Relaxed structures from a DFT study of the C vacancy at the Si core of the basal 30° Shockley partial in SiC (P63mc)

They can include metastable forms and reference structures, such as a clean host or a free molecule. Learned potentials proposed many of the starting structures, and made any amorphous part.

The defect in the perfect supercell (C447Si448, charge -1, net moment 1 μB), relaxed in r2SCAN:
895
Lattice="18.6574 -20.1532 -1.5388 18.6574 20.1532 1.5388 0 0 12.3107" pbc="T T T"
Si 17.784 -17.633 0.002
C 17.772 -15.731 0.002
Si 15.998 -15.116 0.004
Si 21.326 -15.109 -0.006
C 15.992 -13.224 0.002
C 21.324 -13.218 -0.002
Si 14.217 -12.596 0.002
Si 19.546 -12.593 0
Si 24.876 -12.594 -0.003
C 14.214 -10.7 0.001
C 19.546 -10.696 0
C 24.877 -10.698 -0.001
Si 10.661 -10.078 0
Si 15.991 -10.077 0.001
Si 21.323 -10.075 -0.001
Si 26.653 -10.077 0
C 10.659 -8.189 -0.001
C 15.991 -8.187 0
C 21.323 -8.185 0
C 26.654 -8.188 0.002
Si 7.104 -7.558 -0.002
Si 12.435 -7.558 -0.001
Si 17.768 -7.557 0
Si 23.1 -7.556 0.001
Si 28.432 -7.557 0.003
C 7.104 -5.665 -0.005
C 12.435 -5.663 -0.002
C 17.767 -5.661 0
C 23.1 -5.661 0.002
C 28.431 -5.663 0.006
Si 5.324 -5.039 -0.005
Si 10.656 -5.039 -0.003
Si 15.989 -5.039 -0.001
Si 21.323 -5.038 0.001
Si 26.656 -5.039 0.004
Si 31.989 -5.039 0.008
C 5.325 -3.154 -0.011
C 10.656 -3.15 -0.005
C 15.989 -3.15 -0.002
C 26.656 -3.15 0.005
C 31.99 -3.152 0.011
C 21.323 -3.15 0.001
Si 3.543 -2.515 -0.007
Si 8.876 -2.519 -0.008
Si 14.211 -2.52 -0.003
Si 19.545 -2.52 0
Si 24.88 -2.519 0.003
Si 30.216 -2.52 0.009
C 8.879 -0.624 -0.01
C 14.212 -0.625 -0.004
C 19.546 -0.625 0
C 24.88 -0.625 0.003
C 30.219 -0.625 0.008
Si 21.324 -0.002 0.001
Si 26.659 -0.002 0.005
Si 32.005 -0.003 0.014
C 35.667 -0.621 0.073
Si 0.28 0.029 0.147
Si 2.509 0.065 1.328
C 18.656 -18.267 1.541
Si 20.43 -17.632 1.521
C 15.107 -15.74 1.543
C 20.433 -15.731 1.532
Si 18.657 -15.114 1.54
C 13.328 -13.227 1.542
C 18.657 -13.221 1.54
C 23.989 -13.221 1.537
Si 16.881 -12.595 1.541
Si 22.211 -12.592 1.537
C 11.549 -10.702 1.539
C 16.88 -10.698 1.54
C 22.212 -10.696 1.538
Si 13.326 -10.078 1.539
Si 18.657 -10.076 1.539
Si 23.988 -10.075 1.538
C 7.993 -8.189 1.537
C 13.325 -8.188 1.538
C 18.656 -8.186 1.539
C 23.988 -8.186 1.54
C 29.319 -8.19 1.542
Si 9.769 -7.557 1.537
Si 15.101 -7.557 1.539
Si 20.434 -7.556 1.539
Si 25.766 -7.557 1.541
C 9.768 -5.663 1.535
C 15.101 -5.662 1.538
C 20.433 -5.661 1.54
C 25.766 -5.662 1.543
C 31.097 -5.665 1.546
Si 7.988 -5.037 1.534
Si 13.323 -5.039 1.537
Si 18.656 -5.039 1.539
Si 23.989 -5.038 1.541
Si 29.323 -5.039 1.545
C 13.323 -3.151 1.536
C 18.656 -3.15 1.539
C 29.322 -3.151 1.546
C 7.987 -3.149 1.531
C 23.99 -3.15 1.542
Si 6.204 -2.517 1.527
Si 11.543 -2.52 1.534
Si 16.878 -2.52 1.537
Si 22.213 -2.519 1.54
Si 27.547 -2.52 1.544
Si 32.886 -2.521 1.549
C 6.206 -0.623 1.519
C 11.545 -0.625 1.532
C 16.879 -0.625 1.537
C 22.213 -0.625 1.54
C 27.548 -0.625 1.544
C 32.891 -0.625 1.548
Si 7.982 0 1.528
Si 13.322 -0.002 1.535
Si 18.657 -0.002 1.538
Si 23.991 -0.002 1.542
Si 29.328 -0.002 1.546
C 2.679 1.947 1.518
C 7.991 1.889 1.529
C 13.324 1.886 1.535
C 18.657 1.886 1.539
C 23.99 1.886 1.542
C 29.324 1.887 1.545
C 34.662 1.886 1.55
Si 4.44 2.534 1.525
Si 9.767 2.518 1.533
Si 15.101 2.517 1.537
Si 20.435 2.517 1.54
Si 25.769 2.517 1.543
Si 31.105 2.516 1.546
C 4.45 4.431 1.53
C 9.771 4.413 1.535
C 15.102 4.411 1.538
C 20.434 4.411 1.54
C 25.767 4.412 1.542
C 31.099 4.413 1.544
Si 7.993 5.037 1.534
Si 13.324 5.035 1.537
Si 18.657 5.035 1.539
Si 23.99 5.035 1.541
Si 29.323 5.035 1.543
C 7.995 6.927 1.536
C 13.325 6.923 1.538
C 18.657 6.921 1.54
C 23.989 6.923 1.54
C 29.32 6.925 1.541
Si 11.549 7.556 1.538
Si 16.88 7.554 1.54
Si 22.212 7.554 1.54
Si 27.543 7.556 1.54
C 16.88 9.446 1.541
C 22.211 9.447 1.539
C 11.549 9.45 1.54
C 27.541 9.451 1.539
Si 13.327 10.074 1.541
Si 18.657 10.072 1.541
Si 23.987 10.074 1.538
C 13.327 11.962 1.543
C 18.657 11.956 1.541
C 23.987 11.96 1.537
Si 15.105 12.593 1.543
Si 20.433 12.591 1.538
C 15.105 14.486 1.546
C 20.434 14.479 1.534
Si 18.66 15.109 1.546
C 18.659 16.978 1.54
Si 34.687 -0.009 1.556
Si 16.915 17.644 1.564
Si 3.513 -2.505 3.045
C 3.433 -0.611 2.976
Si 5.259 0.003 3.022
Si 17.775 -17.643 3.076
C 17.768 -15.738 3.081
Si 15.996 -15.118 3.082
Si 21.319 -15.115 3.07
C 15.992 -13.226 3.08
C 21.323 -13.223 3.075
Si 14.217 -12.597 3.08
Si 19.546 -12.594 3.077
Si 24.876 -12.594 3.075
C 14.214 -10.701 3.079
C 19.546 -10.698 3.078
C 24.877 -10.698 3.077
Si 10.66 -10.078 3.078
Si 15.992 -10.077 3.078
Si 21.323 -10.075 3.077
Si 26.654 -10.077 3.078
C 10.659 -8.189 3.076
C 15.991 -8.187 3.078
C 21.322 -8.186 3.078
C 26.654 -8.188 3.079
Si 7.102 -7.555 3.075
Si 12.435 -7.558 3.077
Si 17.767 -7.557 3.078
Si 23.1 -7.556 3.079
Si 28.432 -7.557 3.081
C 7.099 -5.66 3.072
C 12.434 -5.662 3.075
C 17.767 -5.662 3.078
C 23.1 -5.661 3.08
C 28.432 -5.663 3.083
Si 5.316 -5.032 3.069
Si 10.655 -5.038 3.074
Si 15.989 -5.039 3.077
Si 21.323 -5.038 3.079
Si 26.656 -5.039 3.082
Si 31.988 -5.04 3.085
C 15.99 -3.15 3.076
C 26.656 -3.15 3.083
C 31.988 -3.152 3.087
C 5.308 -3.141 3.064
C 10.655 -3.15 3.072
C 21.323 -3.15 3.079
Si 8.874 -2.519 3.068
Si 14.211 -2.52 3.074
Si 19.546 -2.52 3.078
Si 24.88 -2.519 3.081
Si 30.214 -2.52 3.085
C 8.875 -0.624 3.065
C 14.212 -0.625 3.074
C 19.546 -0.625 3.078
C 24.88 -0.625 3.081
C 30.215 -0.626 3.085
C 35.502 -0.644 3.116
Si 10.652 -0.002 3.07
Si 15.989 -0.002 3.075
Si 21.324 -0.002 3.079
Si 26.659 -0.002 3.083
Si 31.998 -0.005 3.087
C 5.318 1.891 3.061
C 10.657 1.887 3.071
C 15.99 1.886 3.076
C 21.324 1.886 3.079
C 26.657 1.887 3.082
C 31.991 1.886 3.086
Si 7.095 2.515 3.067
Si 12.433 2.517 3.074
Si 17.768 2.517 3.078
Si 23.102 2.517 3.08
Si 28.436 2.517 3.084
Si 33.772 2.514 3.084
C 7.105 4.413 3.072
C 12.436 4.412 3.075
C 17.768 4.41 3.078
C 23.101 4.411 3.08
C 28.433 4.412 3.082
Si 5.329 5.042 3.071
Si 10.658 5.036 3.074
Si 15.991 5.035 3.077
Si 21.324 5.035 3.079
Si 26.657 5.036 3.081
Si 31.989 5.035 3.083
C 10.66 6.925 3.076
C 15.991 6.922 3.078
C 21.323 6.922 3.079
C 26.654 6.924 3.079
Si 8.883 7.557 3.075
Si 14.214 7.554 3.078
Si 19.546 7.554 3.079
Si 24.877 7.556 3.079
Si 30.209 7.556 3.08
C 14.214 9.448 3.079
C 19.546 9.446 3.079
C 24.876 9.449 3.078
C 8.884 9.452 3.077
Si 10.661 10.075 3.079
Si 15.992 10.072 3.08
Si 21.322 10.073 3.078
Si 26.652 10.075 3.078
C 15.991 11.957 3.082
C 21.322 11.957 3.077
Si 12.44 12.595 3.082
Si 17.768 12.589 3.08
Si 23.096 12.595 3.075
C 17.767 14.476 3.082
C 23.095 14.485 3.072
Si 15.997 15.111 3.085
Si 21.31 15.117 3.071
C 15.998 16.994 3.09
C 21.309 16.993 3.064
Si 19.503 17.659 3.119
C 18.657 -18.268 4.619
Si 20.432 -17.637 4.605
C 15.106 -15.74 4.623
C 20.434 -15.738 4.61
Si 18.657 -15.117 4.616
C 13.328 -13.228 4.619
C 18.658 -13.225 4.617
C 23.988 -13.225 4.613
Si 16.882 -12.597 4.618
Si 22.211 -12.594 4.613
C 11.549 -10.702 4.617
C 16.88 -10.7 4.617
C 22.212 -10.698 4.615
Si 13.326 -10.078 4.617
Si 18.657 -10.076 4.617
Si 23.988 -10.076 4.616
C 7.993 -8.189 4.614
C 13.325 -8.188 4.616
C 18.656 -8.186 4.616
C 23.988 -8.186 4.617
C 29.319 -8.189 4.62
Si 9.769 -7.557 4.614
Si 15.101 -7.557 4.616
Si 20.433 -7.556 4.617
Si 25.766 -7.557 4.618
C 9.767 -5.662 4.612
C 15.101 -5.662 4.615
C 20.433 -5.661 4.617
C 25.766 -5.662 4.62
C 31.097 -5.664 4.624
Si 7.986 -5.036 4.61
Si 13.322 -5.039 4.614
Si 18.656 -5.039 4.617
Si 23.99 -5.038 4.619
Si 29.322 -5.039 4.623
C 13.322 -3.15 4.613
C 18.656 -3.15 4.616
C 29.322 -3.151 4.624
C 7.983 -3.147 4.606
C 23.99 -3.15 4.62
Si 6.197 -2.516 4.598
Si 11.543 -2.52 4.61
Si 16.879 -2.52 4.615
Si 22.213 -2.519 4.618
Si 27.547 -2.52 4.622
Si 32.873 -2.522 4.631
C 0.867 -0.64 4.617
C 6.177 -0.621 4.576
C 11.544 -0.625 4.608
C 16.879 -0.625 4.614
C 22.213 -0.625 4.618
C 27.547 -0.625 4.622
C 32.865 -0.628 4.636
Si 2.629 -0.004 4.568
Si 7.968 -0.002 4.593
Si 13.321 -0.002 4.612
Si 18.657 -0.002 4.616
Si 23.992 -0.002 4.62
Si 29.327 -0.003 4.624
Si 34.645 -0.006 4.64
C 2.656 1.889 4.601
C 7.987 1.887 4.605
C 13.324 1.886 4.613
C 18.657 1.886 4.617
C 23.991 1.886 4.62
C 29.324 1.886 4.623
C 34.651 1.885 4.627
Si 4.43 2.517 4.601
Si 9.764 2.516 4.609
Si 15.101 2.517 4.615
Si 20.435 2.517 4.618
Si 25.769 2.517 4.621
Si 31.104 2.515 4.624
C 4.44 4.416 4.608
C 9.77 4.412 4.612
C 15.102 4.411 4.616
C 20.434 4.411 4.618
C 25.767 4.412 4.62
C 31.099 4.412 4.622
Si 7.992 5.036 4.611
Si 13.324 5.035 4.615
Si 18.657 5.035 4.617
Si 23.99 5.035 4.619
Si 29.323 5.035 4.621
C 7.995 6.926 4.614
C 13.325 6.923 4.616
C 18.657 6.921 4.617
C 23.989 6.923 4.618
C 29.32 6.925 4.619
Si 11.549 7.556 4.615
Si 16.88 7.553 4.617
Si 22.212 7.555 4.617
Si 27.543 7.556 4.618
C 11.549 9.45 4.617
C 16.879 9.446 4.619
C 22.211 9.447 4.617
C 27.541 9.451 4.617
Si 13.326 10.074 4.618
Si 18.657 10.071 4.619
Si 23.987 10.075 4.616
C 13.326 11.961 4.621
C 18.655 11.956 4.62
C 23.986 11.961 4.615
Si 15.105 12.592 4.621
Si 20.432 12.592 4.616
C 15.104 14.484 4.625
C 20.43 14.48 4.614
Si 18.649 15.097 4.627
Si 16.874 17.619 4.639
Si 18.632 20.101 4.578
C 18.631 16.955 4.652
Si 21.322 -15.115 6.149
Si 5.323 -5.037 6.148
C 5.322 -3.15 6.143
C 10.654 -3.15 6.148
Si 3.541 -2.518 6.137
Si 8.873 -2.519 6.144
C 3.538 -0.623 6.115
C 8.869 -0.624 6.135
Si 5.312 -0.001 6.129
Si 10.649 -0.002 6.143
C 5.324 1.889 6.14
C 10.656 1.887 6.148
Si 7.099 2.518 6.145
C 7.105 4.414 6.149
Si 5.327 5.037 6.147
C 23.095 14.489 6.15
Si 21.315 15.115 6.148
C 21.311 17 6.143
Si 17.776 -17.639 6.161
C 17.772 -15.74 6.157
Si 15.996 -15.119 6.16
C 15.993 -13.227 6.158
C 21.324 -13.223 6.152
Si 14.217 -12.598 6.158
Si 19.546 -12.595 6.154
Si 24.876 -12.595 6.151
C 14.215 -10.701 6.156
C 19.546 -10.698 6.155
C 24.877 -10.699 6.154
Si 10.66 -10.078 6.155
Si 15.992 -10.078 6.156
Si 21.323 -10.075 6.154
Si 26.654 -10.077 6.155
C 10.659 -8.189 6.154
C 15.991 -8.188 6.155
C 21.322 -8.185 6.155
C 26.654 -8.188 6.157
Si 7.104 -7.557 6.153
Si 12.435 -7.558 6.154
Si 17.767 -7.557 6.155
Si 23.1 -7.556 6.156
Si 28.432 -7.557 6.159
C 7.103 -5.663 6.15
C 12.434 -5.662 6.153
C 17.767 -5.661 6.155
C 23.1 -5.661 6.157
C 28.432 -5.662 6.162
Si 10.655 -5.038 6.151
Si 15.989 -5.039 6.154
Si 21.323 -5.038 6.156
Si 26.656 -5.038 6.16
Si 31.986 -5.04 6.165
C 15.989 -3.15 6.154
C 31.983 -3.153 6.17
C 21.323 -3.15 6.157
C 26.657 -3.15 6.161
Si 14.211 -2.52 6.152
Si 19.546 -2.52 6.155
Si 24.88 -2.519 6.159
Si 30.211 -2.52 6.166
C 14.212 -0.625 6.15
C 19.546 -0.625 6.155
C 24.881 -0.625 6.159
C 30.209 -0.626 6.168
C 35.533 -0.63 6.176
Si 15.989 -0.002 6.153
Si 21.324 -0.002 6.157
Si 26.66 -0.002 6.162
Si 31.988 -0.003 6.172
C 15.99 1.886 6.154
C 21.324 1.886 6.157
C 26.658 1.887 6.161
C 31.988 1.886 6.166
Si 12.433 2.517 6.151
Si 17.768 2.517 6.155
Si 23.102 2.517 6.158
Si 28.437 2.516 6.163
Si 33.768 2.515 6.165
C 12.436 4.411 6.153
C 17.768 4.41 6.156
C 23.101 4.411 6.157
C 28.433 4.412 6.16
Si 10.658 5.035 6.151
Si 15.991 5.035 6.155
Si 21.323 5.035 6.157
Si 26.657 5.035 6.159
Si 31.988 5.035 6.161
C 10.66 6.925 6.153
C 15.991 6.922 6.156
C 21.323 6.922 6.156
C 26.655 6.924 6.157
Si 8.883 7.557 6.152
Si 14.214 7.554 6.155
Si 19.546 7.553 6.156
Si 24.877 7.556 6.156
Si 30.209 7.556 6.158
C 14.213 9.447 6.157
C 19.546 9.446 6.157
C 24.876 9.45 6.155
C 8.884 9.452 6.155
Si 10.661 10.075 6.156
Si 15.991 10.07 6.158
Si 21.322 10.073 6.156
Si 26.652 10.076 6.155
C 15.989 11.955 6.161
C 21.321 11.959 6.155
Si 12.44 12.595 6.16
Si 17.766 12.585 6.163
Si 23.096 12.596 6.152
C 17.762 14.468 6.169
Si 15.992 15.106 6.167
C 15.983 16.991 6.176
Si 19.529 17.621 6.159
C 18.664 -18.265 7.7
Si 20.438 -17.634 7.688
C 15.108 -15.742 7.701
C 20.437 -15.735 7.688
Si 18.659 -15.115 7.694
C 13.328 -13.228 7.697
C 18.659 -13.223 7.693
C 23.989 -13.223 7.689
Si 16.882 -12.596 7.696
Si 22.212 -12.591 7.689
C 11.549 -10.702 7.694
C 16.88 -10.699 7.695
C 22.212 -10.696 7.692
Si 13.326 -10.078 7.694
Si 18.657 -10.076 7.694
Si 23.988 -10.075 7.692
C 7.994 -8.19 7.692
C 13.325 -8.188 7.693
C 18.656 -8.186 7.694
C 23.988 -8.186 7.695
C 29.319 -8.189 7.698
Si 9.77 -7.558 7.692
Si 15.101 -7.557 7.694
Si 20.434 -7.556 7.694
Si 25.766 -7.556 7.696
C 9.769 -5.663 7.69
C 15.101 -5.662 7.693
C 20.433 -5.661 7.695
C 25.766 -5.662 7.698
C 31.096 -5.664 7.704
Si 7.99 -5.039 7.689
Si 13.323 -5.039 7.692
Si 18.656 -5.039 7.694
Si 23.989 -5.038 7.697
Si 29.322 -5.039 7.702
C 7.99 -3.151 7.685
C 13.322 -3.15 7.69
C 29.322 -3.15 7.705
C 18.656 -3.15 7.694
C 23.99 -3.15 7.697
Si 6.21 -2.519 7.681
Si 11.543 -2.52 7.687
Si 16.878 -2.52 7.693
Si 22.213 -2.519 7.696
Si 27.547 -2.519 7.702
Si 32.878 -2.521 7.709
C 0.887 -0.626 7.695
C 6.215 -0.624 7.668
C 11.544 -0.625 7.683
C 16.879 -0.625 7.692
C 22.213 -0.625 7.696
C 27.548 -0.625 7.703
C 32.879 -0.626 7.711
Si 2.661 -0.003 7.667
Si 7.988 -0.001 7.678
Si 13.321 -0.002 7.688
Si 18.657 -0.002 7.694
Si 23.992 -0.002 7.697
Si 29.329 -0.002 7.708
Si 34.659 -0.004 7.718
C 2.665 1.889 7.681
C 7.993 1.888 7.683
C 13.324 1.886 7.69
C 18.657 1.886 7.694
C 23.991 1.886 7.697
C 29.325 1.887 7.704
C 34.655 1.886 7.706
Si 4.439 2.518 7.682
Si 9.768 2.518 7.687
Si 15.101 2.517 7.692
Si 20.435 2.517 7.695
Si 25.769 2.517 7.699
Si 31.105 2.515 7.706
C 4.442 4.416 7.687
C 9.771 4.413 7.69
C 15.102 4.411 7.693
C 20.434 4.41 7.695
C 25.767 4.412 7.698
C 31.099 4.412 7.701
Si 7.993 5.037 7.688
Si 13.325 5.035 7.692
Si 18.657 5.034 7.695
Si 23.99 5.035 7.696
Si 29.323 5.035 7.699
C 7.996 6.927 7.691
C 13.325 6.923 7.694
C 18.657 6.921 7.695
C 23.989 6.923 7.695
C 29.32 6.925 7.697
Si 11.549 7.556 7.693
Si 16.88 7.554 7.695
Si 22.212 7.555 7.695
Si 27.543 7.556 7.696
C 16.88 9.446 7.697
C 22.211 9.448 7.695
C 11.549 9.45 7.695
C 27.541 9.451 7.694
Si 13.326 10.074 7.696
Si 18.658 10.07 7.697
Si 23.987 10.075 7.694
C 13.326 11.961 7.699
C 18.657 11.954 7.699
C 23.986 11.962 7.692
Si 15.104 12.592 7.7
Si 20.433 12.593 7.694
C 15.101 14.484 7.706
C 20.431 14.485 7.691
Si 18.653 15.108 7.699
C 18.652 16.994 7.707
Si 16.879 17.629 7.708
Si 18.65 20.147 7.692
Si 17.786 -17.637 9.248
C 17.773 -15.733 9.231
Si 15.999 -15.117 9.237
Si 21.326 -15.104 9.224
C 15.993 -13.225 9.235
C 21.326 -13.216 9.227
Si 14.217 -12.597 9.236
Si 19.546 -12.592 9.232
Si 24.876 -12.593 9.229
C 14.215 -10.7 9.234
C 19.546 -10.696 9.233
C 24.877 -10.697 9.231
Si 10.661 -10.078 9.233
Si 15.992 -10.077 9.233
Si 21.323 -10.075 9.232
Si 26.654 -10.076 9.233
C 10.659 -8.189 9.231
C 15.991 -8.187 9.232
C 21.323 -8.185 9.233
C 26.654 -8.188 9.235
Si 7.105 -7.558 9.231
Si 12.436 -7.558 9.232
Si 17.767 -7.557 9.233
Si 23.1 -7.556 9.234
Si 28.431 -7.557 9.237
C 7.105 -5.664 9.228
C 12.435 -5.663 9.231
C 17.767 -5.661 9.233
C 23.1 -5.661 9.235
C 28.431 -5.663 9.239
Si 5.326 -5.039 9.228
Si 10.657 -5.039 9.229
Si 15.989 -5.039 9.232
Si 21.323 -5.038 9.234
Si 26.656 -5.039 9.238
Si 31.989 -5.038 9.244
C 5.328 -3.151 9.222
C 10.657 -3.151 9.227
C 15.989 -3.15 9.231
C 26.655 -3.15 9.239
C 21.323 -3.15 9.234
C 31.99 -3.149 9.249
Si 3.549 -2.519 9.223
Si 8.878 -2.519 9.224
Si 14.211 -2.52 9.229
Si 19.545 -2.52 9.233
Si 24.88 -2.519 9.237
Si 30.216 -2.519 9.245
C 3.563 -0.624 9.194
C 8.883 -0.625 9.217
C 14.211 -0.625 9.228
C 19.546 -0.625 9.233
C 24.88 -0.625 9.237
C 30.224 -0.625 9.249
Si 5.332 -0.001 9.21
Si 10.656 -0.002 9.223
Si 15.989 -0.002 9.23
Si 21.324 -0.002 9.234
Si 26.659 -0.002 9.24
C 5.332 1.89 9.219
C 10.659 1.887 9.226
C 15.99 1.886 9.231
C 21.324 1.886 9.234
C 26.657 1.887 9.239
C 31.995 1.886 9.246
Si 7.105 2.519 9.223
Si 12.435 2.517 9.229
Si 17.767 2.517 9.233
Si 23.102 2.517 9.236
Si 28.436 2.517 9.241
Si 33.775 2.512 9.249
C 7.108 4.415 9.226
C 12.437 4.412 9.231
C 17.768 4.41 9.233
C 23.101 4.411 9.235
C 28.433 4.412 9.238
Si 5.33 5.039 9.226
Si 10.659 5.036 9.229
Si 15.991 5.035 9.233
Si 21.324 5.035 9.234
Si 26.656 5.036 9.236
Si 31.99 5.034 9.239
C 10.661 6.925 9.231
C 15.991 6.922 9.234
C 21.323 6.922 9.234
C 26.654 6.924 9.235
Si 8.884 7.557 9.23
Si 14.214 7.555 9.233
Si 19.546 7.553 9.234
Si 24.878 7.556 9.234
Si 30.209 7.555 9.235
C 14.214 9.448 9.235
C 19.546 9.445 9.235
C 24.876 9.45 9.232
C 8.884 9.453 9.232
Si 10.661 10.075 9.234
Si 15.992 10.073 9.236
Si 21.322 10.073 9.233
Si 26.652 10.075 9.232
C 15.991 11.959 9.239
C 21.322 11.96 9.232
Si 12.44 12.595 9.239
Si 17.769 12.591 9.237
Si 23.097 12.595 9.231
C 17.768 14.482 9.24
C 23.097 14.488 9.228
Si 15.994 15.112 9.244
Si 21.318 15.114 9.229
C 15.994 16.999 9.25
C 21.32 17.001 9.224
Si 19.542 17.632 9.239
C 35.554 -0.626 9.254
Si 0.014 -0.005 9.254
Si 32.011 -0.003 9.258
C 6.227 -0.623 10.748
Si 2.68 -0.007 10.737
C 18.678 -18.228 10.778
Si 20.441 -17.6 10.761
C 15.108 -15.74 10.777
C 20.441 -15.709 10.759
Si 18.66 -15.11 10.77
C 13.328 -13.227 10.775
C 18.657 -13.219 10.772
C 23.99 -13.219 10.766
Si 16.881 -12.594 10.774
Si 22.211 -12.591 10.769
C 11.549 -10.702 10.772
C 16.88 -10.698 10.773
C 22.212 -10.696 10.771
Si 13.326 -10.078 10.772
Si 18.657 -10.076 10.772
Si 23.988 -10.075 10.771
C 7.994 -8.19 10.77
C 13.325 -8.188 10.771
C 18.656 -8.186 10.772
C 23.988 -8.186 10.772
C 29.319 -8.189 10.775
Si 9.77 -7.558 10.77
Si 15.102 -7.557 10.771
Si 20.434 -7.556 10.772
Si 25.766 -7.557 10.774
C 9.77 -5.664 10.768
C 15.101 -5.662 10.771
C 20.433 -5.661 10.773
C 25.766 -5.662 10.776
C 31.097 -5.664 10.78
Si 7.991 -5.039 10.767
Si 13.323 -5.039 10.77
Si 18.656 -5.039 10.772
Si 23.989 -5.038 10.774
Si 29.322 -5.039 10.779
C 7.992 -3.151 10.763
C 13.323 -3.151 10.768
C 29.322 -3.151 10.781
C 18.656 -3.15 10.772
C 23.989 -3.15 10.775
Si 6.213 -2.518 10.762
Si 11.544 -2.52 10.766
Si 16.878 -2.52 10.77
Si 22.212 -2.519 10.774
Si 27.547 -2.519 10.778
Si 32.891 -2.518 10.789
C 0.917 -0.633 10.77
C 11.545 -0.625 10.764
C 16.879 -0.625 10.77
C 22.213 -0.625 10.773
C 27.548 -0.625 10.778
C 32.918 -0.623 10.802
Si 7.995 -0.001 10.756
Si 13.322 -0.002 10.767
Si 18.656 -0.002 10.771
Si 23.991 -0.002 10.775
Si 29.33 -0.002 10.782
Si 34.727 -0.003 10.825
C 2.671 1.894 10.76
C 7.996 1.889 10.761
C 13.324 1.886 10.768
C 18.657 1.886 10.772
C 23.99 1.886 10.775
C 29.325 1.887 10.78
C 34.668 1.886 10.789
Si 4.442 2.522 10.76
Si 9.77 2.519 10.765
Si 15.101 2.517 10.77
Si 20.434 2.517 10.773
Si 25.769 2.517 10.776
Si 31.105 2.516 10.782
C 4.445 4.421 10.764
C 9.773 4.414 10.767
C 15.102 4.411 10.771
C 20.434 4.411 10.773
C 25.767 4.412 10.775
C 31.099 4.413 10.778
Si 7.995 5.038 10.766
Si 13.325 5.035 10.77
Si 18.657 5.034 10.772
Si 23.99 5.035 10.774
Si 29.323 5.035 10.777
C 7.996 6.928 10.768
C 13.326 6.923 10.771
C 18.657 6.921 10.773
C 23.989 6.923 10.773
C 29.32 6.925 10.774
Si 11.549 7.556 10.771
Si 16.88 7.554 10.773
Si 22.212 7.555 10.773
Si 27.543 7.556 10.773
C 16.88 9.447 10.774
C 22.211 9.447 10.772
C 11.549 9.451 10.773
C 27.541 9.451 10.772
Si 13.327 10.074 10.774
Si 18.658 10.072 10.774
Si 23.987 10.074 10.771
C 13.327 11.962 10.776
C 18.658 11.957 10.774
C 23.987 11.961 10.769
Si 15.105 12.595 10.778
Si 20.434 12.593 10.772
C 15.105 14.489 10.783
C 20.434 14.484 10.769
Si 18.657 15.112 10.778
C 18.661 16.997 10.781
Si 16.89 17.633 10.79
C 3.587 -0.629 12.251
Si 5.332 0.002 12.286
Si 10.654 -0.002 12.304
Si 15.989 -0.002 12.309
C 5.332 1.894 12.297
C 10.658 1.887 12.305
C 15.99 1.886 12.309
C 21.324 1.886 12.312
C 26.657 1.887 12.315
C 31.994 1.887 12.32
Si 7.104 2.521 12.3
Si 12.434 2.517 12.307
Si 17.768 2.517 12.31
Si 23.102 2.517 12.313
Si 28.436 2.517 12.317
Si 33.776 2.514 12.323
C 7.109 4.417 12.303
C 12.437 4.412 12.309
C 17.768 4.41 12.311
C 23.101 4.411 12.313
C 28.433 4.412 12.315
Si 5.332 5.044 12.303
Si 10.659 5.036 12.307
Si 15.991 5.035 12.31
Si 21.323 5.035 12.312
Si 26.657 5.036 12.314
Si 31.99 5.035 12.316
C 10.66 6.925 12.309
C 15.991 6.922 12.311
C 21.323 6.922 12.311
C 26.655 6.924 12.312
Si 8.883 7.557 12.308
Si 14.214 7.555 12.311
Si 19.546 7.554 12.312
Si 24.878 7.555 12.312
Si 30.209 7.556 12.313
C 14.214 9.448 12.312
C 19.546 9.446 12.312
C 24.876 9.449 12.31
C 8.884 9.453 12.31
Si 10.661 10.075 12.312
Si 15.992 10.072 12.313
Si 21.322 10.073 12.311
Si 26.653 10.075 12.31
C 15.991 11.958 12.315
C 21.322 11.958 12.31
Si 12.44 12.595 12.316
Si 17.769 12.591 12.313
Si 23.098 12.594 12.309
C 17.769 14.478 12.314
C 23.099 14.485 12.305
Si 16 15.117 12.323
Si 21.32 15.113 12.308
C 16.004 17.007 12.332
C 21.324 16.995 12.303
Si 19.549 17.636 12.325
